Relaxed surfaces of W4B3 (Pc)

Miller indices refer to the conventional cell with roughly a = 4.4 Å, b = 4.4 Å, c = 8.6 Å, beta = 104.6°. A slab's termination, or an adsorbate's site, needn't be the most stable one. Unless it was free, the lattice is the bulk crystal's, which may come from another functional.

A (001) slab (12 B and 16 W atoms), relaxed in RPBE with the first 14 atoms held:
28
Lattice="4.3825 0 0 0 4.3827 0 0 0 30.828" pbc="T T F"
B 2.768 2.771 6.33
W 2.756 0.575 6.919
W 0.573 2.757 6.917
W 0.541 0.543 8.564
W 2.742 2.745 8.695
B 2.742 0.539 9.345
B 0.538 2.744 9.345
B 1.643 1.637 10.399
W 3.837 1.651 11.133
W 1.643 3.832 11.134
W 1.642 1.64 12.911
W 3.821 3.843 12.885
B 3.818 1.634 13.647
B 1.652 3.852 13.65
B 0.544 2.744 14.672
W 0.541 0.55 15.414
W 2.737 2.729 15.414
W 2.724 0.538 17.157
W 0.539 2.738 17.182
B 0.548 0.534 17.908
B 2.72 2.743 17.907
B 3.823 1.638 18.995
W 1.633 1.645 19.67
W 3.83 3.83 19.669
W 3.829 1.643 21.481
W 1.63 3.829 21.5
B 1.634 1.642 21.979
B 3.827 3.831 21.978

A (001) slab with CO added as an adsorbate (24 B, 1 C, 1 O and 32 W atoms), relaxed in RPBE with the first 28 atoms held:
58
Lattice="4.3825 4.3827 0 -4.3825 4.3827 0 0 0 30.828" pbc="T T F"
B 1.636 1.643 6.336
B -0.553 3.833 6.337
B 3.829 3.833 6.337
B 1.636 6.026 6.336
W -0.551 1.645 6.835
W -2.75 3.831 6.814
W 1.632 3.831 6.814
W -0.551 6.028 6.835
W 1.636 1.648 8.645
W -0.551 3.832 8.646
W 3.832 3.832 8.646
W 1.636 6.03 8.645
B -0.557 1.64 9.324
B -0.557 6.023 9.324
B -1.663 2.748 10.403
B 2.72 2.748 10.403
B -3.828 4.914 10.399
B 0.554 4.914 10.399
W 0.544 2.743 11.139
W 0.544 7.125 11.139
W -1.659 4.922 11.164
W 2.723 4.922 11.164
W 0.545 0.551 12.915
W -1.644 2.732 12.916
W 0.545 4.933 12.915
W -1.644 7.114 12.916
B 0.546 2.746 13.65
B 0.546 7.128 13.65
B -0.562 1.637 14.677
B -2.727 3.854 14.675
B 1.656 3.855 14.673
B -0.562 6.019 14.68
W -0.56 3.841 15.436
W 3.823 3.841 15.435
W -2.739 6.023 15.422
W 1.641 6.026 15.419
W -0.54 1.658 17.186
W -2.734 3.837 17.195
W 1.646 3.84 17.184
W -0.538 6.038 17.195
B -2.737 6.021 17.923
B 1.651 6.013 17.919
B 0.544 2.748 18.975
B -1.635 4.925 18.987
B 2.75 4.923 18.954
B 0.544 7.132 18.977
W -1.635 2.738 19.633
W 2.75 2.763 19.631
W 0.544 0.548 19.763
W 0.549 4.929 19.764
W 0.576 2.759 21.404
W -1.623 4.956 21.409
W 0.577 7.14 21.403
W 2.752 4.956 21.533
B -1.611 2.819 21.987
B -1.607 7.103 21.988
C 2.756 4.947 23.573
O 2.756 4.946 24.734

A (001) slab with CO added as an adsorbate (24 B, 1 C, 1 O and 32 W atoms), relaxed in RPBE with the first 28 atoms held:
58
Lattice="4.3825 4.3827 0 -4.3825 4.3827 0 0 0 30.828" pbc="T T F"
B -1.615 2.771 6.33
B 2.768 2.771 6.33
W 0.573 2.757 6.917
W -1.627 4.958 6.919
W 2.756 4.958 6.919
W 0.573 7.14 6.917
W 0.541 0.543 8.564
W 0.541 4.925 8.564
W -1.64 2.745 8.695
W 2.742 2.745 8.695
B 0.538 2.744 9.345
B -1.64 4.922 9.345
B 2.742 4.922 9.345
B 0.538 7.126 9.345
B -2.739 6.02 10.399
B 1.643 6.02 10.399
W -0.546 1.651 11.133
W -2.74 3.832 11.134
W 1.643 3.832 11.134
W -0.546 6.034 11.133
W -0.562 3.843 12.885
W 3.821 3.843 12.885
W -2.74 6.023 12.911
W 1.642 6.023 12.911
B -0.565 1.634 13.647
B -0.565 6.017 13.647
B -2.731 3.852 13.65
B 1.652 3.852 13.65
B 0.543 2.744 14.673
B 0.543 7.127 14.671
W 0.539 0.55 15.413
W -1.645 2.729 15.412
W 0.542 4.931 15.412
W -1.647 7.114 15.412
W 0.539 2.738 17.191
W -1.663 4.917 17.151
W 2.724 4.922 17.162
W 0.543 7.124 17.176
B -1.662 2.74 17.915
B 2.727 2.738 17.899
B -3.838 4.918 17.915
B 0.541 4.924 17.898
B -0.562 1.635 19.021
B -0.56 6.02 18.956
W -0.55 3.848 19.674
W -2.731 6.029 19.675
W 1.613 6.028 19.677
W -0.552 8.192 19.675
W -0.556 1.642 21.498
W -2.753 3.828 21.465
W 1.63 3.828 21.462
W -0.556 6.024 21.732
B 1.604 1.641 21.994
B -0.557 3.802 21.993
B 3.824 3.859 21.993
B 1.662 6.022 21.994
C -0.549 6.029 23.76
O -0.545 6.032 24.917
